Relaxed crystal structures

K2SrV4O12 (P4/nbm), relaxed in r2SCAN:
{"group": "P4/nbm", "origin": 2, "cell": {"a": 10.897, "c": 5.343}, "sites": [["K", "4e", 0, 0, 0], ["Sr", "2a", 0.25, 0.25, 0], ["V", "8l", 0.5301, 0.25, 0.5], ["O", "8m", 0.1259, 0.8741, 0.3958], ["O", "16n", 0.0552, 0.2046, 0.264]]}

KLi7(O2)4 (P-3m1), relaxed in r2SCAN:
{"group": "P-3m1", "cell": {"a": 3.177, "c": 16.547}, "sites": [["K", "1a", 0, 0, 0], ["Li", "1b", 0, 0, 0.5], ["Li", "2c", 0, 0, 0.271], ["Li", "2d", "1/3", "2/3", 0.8432], ["Li", "2d", "1/3", "2/3", 0.3856], ["O", "2d", "1/3", "2/3", 0.1117], ["O", "2d", "1/3", "2/3", 0.2032], ["O", "2d", "1/3", "2/3", 0.6606], ["O", "2d", "1/3", "2/3", 0.5683]]}

KNa5(O2)3 (Amm2), relaxed in r2SCAN:
{"group": "Amm2", "cell": {"a": 4.586, "b": 11.027, "c": 6.216}, "sites": [["K", "2b", 0.5, 0, 0.615], ["Na", "2a", 0, 0, 0.2958], ["Na", "4d", 0, 0.1493, 0.8394], ["Na", "4e", 0.5, 0.3172, 0.6719], ["O", "4c", 0.3336, 0, 0.0115], ["O", "8f", 0.1665, 0.3251, 0.9842]]}

KLiO2 (P4/nmm), relaxed in r2SCAN:
{"group": "P4/nmm", "origin": 2, "cell": {"a": 3.749, "c": 7.306}, "sites": [["Li", "2a", 0.75, 0.25, 0], ["K", "2c", 0.25, 0.25, 0.662], ["O", "2c", 0.25, 0.25, 0.1005], ["O", "2c", 0.25, 0.25, 0.3078]]}

KNa3Li4(O2)4 (P-3m1), relaxed in r2SCAN:
{"group": "P-3m1", "cell": {"a": 3.304, "c": 18.061}, "sites": [["K", "1a", 0, 0, 0], ["Na", "1b", 0, 0, 0.5], ["Na", "2c", 0, 0, 0.2613], ["Li", "2d", "1/3", "2/3", 0.8581], ["Li", "2d", "1/3", "2/3", 0.3807], ["O", "2d", "1/3", "2/3", 0.1006], ["O", "2d", "1/3", "2/3", 0.1841], ["O", "2d", "1/3", "2/3", 0.6612], ["O", "2d", "1/3", "2/3", 0.5774]]}

KNaO2 (P63/mmc), relaxed in B3LYP:
{"group": "P6_3/mmc", "cell": {"a": 3.848, "c": 9.839}, "sites": [["K", "2a", 0, 0, 0], ["Na", "2c", "1/3", "2/3", 0.25], ["O", "4f", "1/3", "2/3", 0.6722]]}

K4TaNb3(BO3)8 (R-3), no spin, relaxed in r2SCAN:
{"group": "R-3", "cell": {"a": 10.139, "c": 16.891}, "sites": [["K", "3a", 0, 0, 0], ["K", "9e", 0.5, 0, 0], ["Ta", "3b", 0, 0, 0.5], ["Nb", "9d", 0.5, 0, 0.5], ["B", "6c", 0, 0, 0.2337], ["B", "18f", 0.4999, -0.0002, 0.2337], ["O", "18f", 0.8969, 0.0498, 0.2346], ["O", "18f", 0.3969, 0.0497, 0.2346], ["O", "18f", 0.8971, 0.5499, 0.2346], ["O", "18f", 0.3968, 0.5499, 0.2346]]}

K3TaNb2(BO3)6 (P-1), relaxed in r2SCAN:
{"group": "P-1", "cell": {"a": 8.78, "b": 8.78, "c": 6.346, "alpha": 103.33, "beta": 62.54, "gamma": 120}, "sites": [["K", "1a", 0, 0, 0], ["K", "2i", 0.333, 0.666, 0], ["Ta", "1f", 0.5, 0, 0.5], ["Nb", "2i", 0.8331, 0.6667, 0.5007], ["B", "2i", 0.766, 0, 0.7011], ["B", "2i", 0.0999, 0.667, 0.7011], ["B", "2i", 0.433, 0.3331, 0.7011], ["O", "2i", 0.8004, 0.8649, 0.7045], ["O", "2i", 0.1345, 0.5317, 0.703], ["O", "2i", 0.4676, 0.198, 0.7037], ["O", "2i", 0.9006, 0.1706, 0.7031], ["O", "2i", 0.2341, 0.8375, 0.7038], ["O", "2i", 0.567, 0.5037, 0.7045], ["O", "2i", 0.5946, 0.9645, 0.7037], ["O", "2i", 0.9281, 0.6315, 0.7046], ["O", "2i", 0.2618, 0.2977, 0.703]]}

KNbB2O6 (Pmn21), relaxed in PBE0:
{"group": "Pmn2_1", "cell": {"a": 7.435, "b": 3.982, "c": 9.294}, "sites": [["K", "2a", 0, 0.0047, 0], ["Nb", "2a", 0, 0.3046, 0.3893], ["B", "4b", 0.1653, 0.5157, 0.6782], ["O", "2a", 0, 0.544, 0.7486], ["O", "2a", 0, 0.8594, 0.3896], ["O", "4b", 0.1812, 0.3716, 0.5473], ["O", "4b", 0.1903, 0.3537, 0.2465]]}

K3TaNb2(BO3)6 (Pmn21), relaxed in r2SCAN:
{"group": "Pmn2_1", "cell": {"a": 7.426, "b": 11.853, "c": 9.216}, "sites": [["K", "2a", 0, 0.0075, 0], ["K", "2a", 0, 0.3404, -0.0004], ["K", "2a", 0, 0.674, 0.0019], ["Ta", "2a", 0, 0.0986, 0.3935], ["Nb", "2a", 0, 0.4313, 0.3926], ["Nb", "2a", 0, 0.7652, 0.3937], ["B", "4b", 0.166, 0.1722, 0.6823], ["B", "4b", 0.1658, 0.5052, 0.6818], ["B", "4b", 0.1661, 0.839, 0.6826], ["O", "2a", 0, 0.1809, 0.7537], ["O", "2a", 0, 0.515, 0.7531], ["O", "2a", 0, 0.8496, 0.7534], ["O", "2a", 0, 0.2792, 0.3927], ["O", "2a", 0, 0.6131, 0.3938], ["O", "2a", 0, 0.9454, 0.3947], ["O", "4b", 0.1829, 0.1201, 0.5522], ["O", "4b", 0.1827, 0.4523, 0.5524], ["O", "4b", 0.1832, 0.7852, 0.5539], ["O", "4b", 0.1908, 0.112, 0.2484], ["O", "4b", 0.1911, 0.4458, 0.2475], ["O", "4b", 0.1916, 0.7784, 0.2481]]}

K3TaNb2(BO3)6 (Pc), relaxed in r2SCAN:
{"group": "Pn", "cell": {"a": 7.356, "b": 11.667, "c": 9.228, "beta": 89.78}, "sites": [["K", "2a", -0.0029, 0.0045, -0.0029], ["K", "2a", 0, 0.3331, 0], ["K", "2a", 0.0132, 0.671, -0.0143], ["Ta", "2a", 0.0055, 0.1044, 0.3911], ["Nb", "2a", 0.0286, 0.4338, 0.3903], ["Nb", "2a", 0.9683, 0.7686, 0.3936], ["B", "2a", 0.1252, 0.1677, 0.6937], ["B", "2a", 0.7954, 0.1791, 0.6681], ["B", "2a", 0.191, 0.5193, 0.6793], ["B", "2a", 0.8605, 0.4844, 0.6815], ["B", "2a", 0.1833, 0.8322, 0.6688], ["B", "2a", 0.8499, 0.8527, 0.6934], ["O", "2a", -0.0491, 0.1782, 0.7535], ["O", "2a", 0.0226, 0.5143, 0.7505], ["O", "2a", 0.0266, 0.8536, 0.7508], ["O", "2a", 0.0812, 0.2824, 0.3844], ["O", "2a", 0.9628, 0.6139, 0.4026], ["O", "2a", 0.9552, 0.9524, 0.3885], ["O", "2a", 0.1569, 0.1063, 0.5714], ["O", "2a", 0.8004, 0.1494, 0.5258], ["O", "2a", 0.2166, 0.4778, 0.5438], ["O", "2a", 0.8598, 0.4217, 0.5583], ["O", "2a", 0.1747, 0.7912, 0.5319], ["O", "2a", 0.8091, 0.7951, 0.5707], ["O", "2a", 0.2241, 0.0854, 0.2686], ["O", "2a", 0.8478, 0.1448, 0.2277], ["O", "2a", 0.2035, 0.4799, 0.2421], ["O", "2a", 0.8265, 0.4258, 0.2519], ["O", "2a", 0.138, 0.7845, 0.2297], ["O", "2a", 0.7564, 0.7762, 0.2667]]}

KTa(BO3)2 (R-3c), no spin, relaxed in r2SCAN:
{"group": "R-3c", "cell": {"a": 5.063, "c": 33.971}, "sites": [["K", "6a", 0, 0, 0.25], ["Ta", "6b", 0, 0, 0], ["B", "12c", 0, 0, 0.8667], ["O", "36f", 0.7933, 0.0992, 0.8671]]}
